Relaxed point defects in Sb2AgCdO7 (Imma)

Each is one defect in a periodic cell, named by the atoms that it adds and removes. Nearby atoms may have rearranged, and its site needn't be the most stable one. Unless it was free, the lattice is the bulk crystal's, which may come from another functional.

One O vacancy (Ag8Cd8O55Sb16, net moment 2 μB), relaxed in r2SCAN:
87
Lattice="7.3125 7.2344 0 0 -7.2344 10.2776 14.625 -14.4689 20.5552" pbc="T T T"
O 1.422 0.353 1.304
O 3.641 1.809 1.822
O 5.072 0.37 3.825
O 3.656 -1.809 4.396
Ag 7.312 3.557 5.066
O 2.218 -3.214 6.412
O 5.094 -0.403 6.412
O 7.312 1.809 6.382
O 5.096 -3.358 6.48
O 7.312 -1.846 6.964
Sb 5.489 -1.833 7.694
Cd 9.072 1.809 7.702
Cd 5.251 -5.426 7.85
O 5.858 -3.292 8.967
O 8.767 -3.292 8.967
O 8.742 -0.381 8.968
O 3.494 -5.426 9.123
O 7.312 -5.426 9.389
Ag 3.597 -7.253 10.316
Sb 7.312 -3.633 10.25
Ag 11.028 -3.599 10.316
Sb 7.312 -0.01 10.267
O 7.312 -1.826 10.999
O 5.87 -6.848 11.531
O 8.755 -6.848 11.531
O 5.87 -4.004 11.531
O 8.755 -4.004 11.531
O 10.969 -1.809 11.541
O 10.984 -5.426 12.1
Cd 5.497 -9.008 12.837
Cd 9.128 -9.008 12.837
Sb 5.474 -5.426 12.829
Sb 9.151 -5.426 12.829
Cd 9.128 -1.843 12.837
Sb 12.806 -5.426 12.854
O 7.312 -5.426 13.551
O 7.312 -8.846 14.042
O 9.553 -6.864 14.102
O 12.398 -6.874 14.12
O 9.553 -3.987 14.102
O 12.398 -3.977 14.12
O 10.969 -9.043 14.673
Ag 7.312 -10.768 15.332
Ag 7.312 -7.174 15.344
Sb 10.97 -7.229 15.417
Sb 10.97 -3.622 15.417
O 10.917 -5.426 16.208
O 12.407 -10.449 16.689
O 9.531 -7.637 16.689
O 9.529 -10.592 16.758
O 12.409 -7.494 16.758
O 14.625 -9.006 17.242
Sb 9.136 -9.067 17.971
Sb 12.801 -9.019 17.971
Sb 16.449 -9.019 17.971
Cd 9.374 -12.66 18.128
O 10.969 -9.043 18.709
O 13.195 -10.471 19.246
O 16.055 -10.471 19.246
O 13.171 -7.56 19.245
O 16.079 -7.56 19.245
O 11.131 -12.66 19.4
O 14.625 -12.66 19.789
Sb 14.625 -10.842 20.545
Sb 14.625 -7.219 20.528
Ag 11.028 -14.487 20.594
Ag 18.222 -10.834 20.594
O 14.625 -9.026 21.276
O 18.281 -9.043 21.818
O 13.203 -14.116 21.859
O 13.203 -11.204 21.859
O 16.047 -11.204 21.859
Sb 16.444 -12.66 23.132
Cd 20.122 -9.078 23.114
O 14.625 -12.66 23.897
O 14.625 -16.475 24.32
O 16.852 -14.109 24.398
O 16.852 -11.212 24.398
O 19.697 -11.222 24.38
Ag 14.625 -14.552 25.61
Sb 18.28 -14.464 25.695
Sb 18.28 -10.857 25.695
O 18.333 -12.66 26.486
O 16.841 -14.729 27.035
Cd 20.178 -12.66 28.258
O 18.281 -16.277 28.986
O 20.508 -14.85 29.523
